Relaxed crystal structures

Sr2ScVO6 (C2/m), relaxed in r2SCAN:
{"group": "C2/m", "cell": {"a": 9.627, "b": 5.559, "c": 5.585, "beta": 125.37}, "sites": [["Sr", "4i", 0.2496, 0, 0.7481], ["Sc", "2a", 0, 0, 0], ["V", "2d", 0, 0.5, 0.5], ["O", "4i", 0.2629, 0, 0.2225], ["O", "8j", 0.0208, 0.262, 0.2841]]}

Sr2ScVO6 (C2/m), relaxed in PBEsol:
{"group": "C2/m", "cell": {"a": 9.575, "b": 5.53, "c": 5.565, "beta": 125.39}, "sites": [["Sr", "4i", 0.2495, 0, 0.7471], ["Sc", "2a", 0, 0, 0], ["V", "2d", 0, 0.5, 0.5], ["O", "4i", 0.2627, 0, 0.2151], ["O", "8j", 0.0248, 0.2614, 0.2879]]}

Sr2LaNbO6 (P21), relaxed in r2SCAN:
{"group": "P2_1", "cell": {"a": 5.805, "b": 6.101, "c": 8.454, "beta": 90.04}, "sites": [["La", "2a", 0.2643, 0.055, 0.4944], ["Sr", "2a", 0.2362, 0.9497, 0.0068], ["Sr", "2a", 0.7474, 0.0013, 0.7565], ["Nb", "2a", 0.7559, -0.0018, 0.2491], ["O", "2a", 0.6426, 0.0577, 0.0364], ["O", "2a", 0.8738, 0.9391, 0.4791], ["O", "2a", 0.9585, 0.6615, 0.7837], ["O", "2a", 0.5237, 0.3227, 0.6851], ["O", "2a", 0.0918, 0.2213, 0.8135], ["O", "2a", 0.4189, 0.7676, 0.6682]]}

Sr2ScTaO6 (C2/m), relaxed in r2SCAN:
{"group": "C2/m", "cell": {"a": 9.852, "b": 5.7, "c": 5.729, "beta": 125.45}, "sites": [["Sr", "4i", 0.2498, 0, 0.744], ["Sc", "2a", 0, 0, 0], ["Ta", "2d", 0, 0.5, 0.5], ["O", "4i", 0.257, 0, 0.1915], ["O", "8j", 0.035, 0.2557, 0.2924]]}

Sr2ScVO6 (R32), relaxed in r2SCAN:
{"group": "R32", "cell": {"a": 5.589, "c": 27.369}, "sites": [["Sr", "3a", 0, 0, 0], ["Sr", "3b", 0, 0, 0.5], ["Sr", "6c", 0, 0, 0.2525], ["Sc", "6c", 0, 0, 0.1266], ["V", "6c", 0, 0, 0.3765], ["O", "9d", 0.5307, 0, 0], ["O", "9e", 0.5566, 0, 0.5], ["O", "18f", 0.1421, 0.3537, 0.0778]]}

Sr2YVO6 (P21/c), relaxed in r2SCAN:
{"group": "P2_1/c", "cell": {"a": 5.712, "b": 5.722, "c": 9.855, "beta": 125.04}, "sites": [["Sr", "4e", 0.257, 0.0272, 0.7509], ["Y", "2a", 0, 0, 0], ["V", "2d", 0.5, 0, 0.5], ["O", "4e", 0.2062, 0.0129, 0.2715], ["O", "4e", 0.2761, 0.7002, 0.0339], ["O", "4e", 0.3379, 0.2391, 0.0354]]}

Sr2ScTaO6 (P21/c), relaxed in PBEsol:
{"group": "P2_1/c", "cell": {"a": 5.672, "b": 5.685, "c": 9.812, "beta": 125.25}, "sites": [["Sr", "4e", 0.2549, 0.0241, 0.7498], ["Sc", "2a", 0, 0, 0], ["Ta", "2d", 0.5, 0, 0.5], ["O", "4e", 0.1922, 0.0121, 0.2564], ["O", "4e", 0.2612, 0.7153, 0.0332], ["O", "4e", 0.3199, 0.227, 0.0343]]}
